Relaxed structures from a DFT study of C on O's site next to Sn on Si's site in SiO2 (P3221)

They can include metastable forms, forms that only their symmetry keeps from distorting, and reference structures, such as a clean host or a free molecule. Many lattices were held, and may come from another functional. Learned potentials proposed many of the starting structures, and made any amorphous part.

A supercell with the defect (1 C, 95 O, 47 Si and 1 Sn atoms, charge +1, net moment 1 μB), relaxed in HSE06:
144
Lattice="-12.2981 4.2602 0 -2.4596 -12.7805 0 7.3788 4.2602 10.8321" pbc="T T T"
Si -6.115 -10.548 0.044
Si -8.667 2.214 0.023
Si -3.614 -6.181 0.075
Si -1.203 -2.107 0.119
O -7.106 -6.104 0.549
O -4.74 -1.479 0.647
O -12.084 -6.012 0.655
O -9.67 -1.778 0.731
O -7.218 2.46 0.666
O -4.696 -10.261 0.754
O -2.198 -5.981 0.828
O -12.091 -2.737 0.995
O -7.157 -2.317 1.021
O -2.237 -11.109 1.101
O -9.597 -6.685 1.112
O -2.434 -2.567 1.071
O 0.078 -2.194 1.112
O -4.661 -6.7 1.191
O -9.653 1.573 1.152
O -4.714 1.8 1.176
Si -3.661 -10.889 1.819
Si -1.162 -6.789 1.799
Si -6.164 -6.58 1.753
Si -11.032 -6.436 1.797
Si -8.558 -2.225 1.796
Si -3.848 -2.19 1.755
Si -6.174 2.012 1.803
Si -10.952 1.804 2.083
O -1.805 -8.196 2.26
O -4.532 -3.558 2.315
O -6.617 -7.983 2.392
O -8.909 -3.668 2.422
O -1.72 0.466 2.38
O -11.48 -7.816 2.498
O -6.627 0.621 2.467
O -6.263 -5.452 2.914
O -10.953 -5.253 2.899
O -6.139 3.156 2.937
O -8.464 -1.152 3.004
O -3.61 -1.233 3.023
O 1.51 -1.183 3.045
O -3.545 -9.905 3.096
O -0.962 -5.893 3.12
O 1.108 -3.802 3.052
Sn -1.969 -4.22 3.386
Si -5.347 -4.294 3.513
Si -2.611 -8.685 3.575
Si -7.538 -8.598 3.574
Si -9.948 -4.173 3.557
Si -2.492 -0.227 3.609
Si -7.506 -0.026 3.647
Si -9.885 4.268 3.659
O -10.753 -2.871 4.084
O -3.536 -7.51 4.196
O -8.353 -7.411 4.288
C 0.906 -4.167 4.349
O -8.438 1.088 4.349
O 1.458 1.102 4.345
O -6.194 -3.24 4.354
O -1.406 -1.13 4.423
O -4.215 -5.009 4.463
O -3.255 0.841 4.52
O -4.123 3.387 4.598
O -1.574 -9.148 4.718
O -9.132 -4.899 4.747
O -6.502 -0.664 4.738
O -0.297 -3.597 4.841
O -8.912 3.644 4.779
Si 1.328 -5.925 5.143
Si -3.741 -6.347 5.282
Si -8.544 -6.254 5.39
Si -3.529 2.147 5.427
Si 1.386 2.283 5.443
Si -0.866 -2.151 5.536
Si -6.12 -2.053 5.456
Si -8.449 2.264 5.458
O -2.345 -5.848 5.916
O -4.619 -1.987 6.037
O -6.972 2.465 6.047
O -7.125 -5.928 6.079
O -9.626 -1.594 6.059
O -2.122 2.606 6.054
O 2.809 2.561 6.14
O 0.145 -6.371 6.158
O 0.381 -1.536 6.303
O -4.729 -6.785 6.453
O -2.101 -2.628 6.453
O -7.058 5.98 6.549
O -7.17 -2.378 6.623
O -4.542 1.723 6.611
O 0.347 1.838 6.583
O 2.841 -2.406 6.654
Si -1.226 -6.334 6.993
Si -6.124 -6.481 7.211
Si -3.538 -2.347 7.179
Si -8.641 -2.123 7.235
Si -6.003 1.978 7.238
Si -1.111 2.091 7.197
Si 3.832 2.008 7.262
Si 1.429 -2.166 7.378
O -1.724 -7.724 7.664
O -1.603 0.688 7.807
O 3.212 -7.771 7.935
O 0.847 -3.567 7.908
O -6.564 0.625 7.905
O 3.304 0.628 7.905
O -4.156 4.932 7.895
O -3.99 -3.672 7.977
O -1.086 -5.297 8.209
O -3.429 -1.122 8.209
O -5.963 -5.353 8.341
O -1.064 3.23 8.33
O 3.723 -5.247 8.382
O -5.976 3.12 8.375
O 3.995 3.081 8.454
O 1.499 -1.126 8.591
Si -2.546 0.017 8.923
Si -0.148 4.43 8.879
Si -0.147 -4.252 8.986
Si -7.562 0.072 9.048
Si -5.058 4.25 9.047
Si 2.428 -8.538 9.122
Si -5.059 -4.234 9.057
Si 2.401 0.092 9.126
O -1.141 -3.168 9.64
O -6.006 -3.053 9.6
O -3.495 1.136 9.575
O -1.132 5.508 9.568
O 3.879 -2.987 9.704
O 1.451 1.275 9.658
O -5.984 5.361 9.748
O 1.429 -7.493 9.824
O 0.819 3.826 10.018
O 0.746 -4.966 10.118
O -1.641 -0.628 10.087
O -6.693 -0.616 10.216
O -4.154 3.589 10.204
O -4.322 -4.895 10.332
O 3.323 -0.482 10.323
O 5.88 3.591 10.253
Si 1.251 2.456 10.733
Si -6.144 -2.001 10.819
Si -1.2 -2.015 10.768
Si -3.663 2.175 10.793
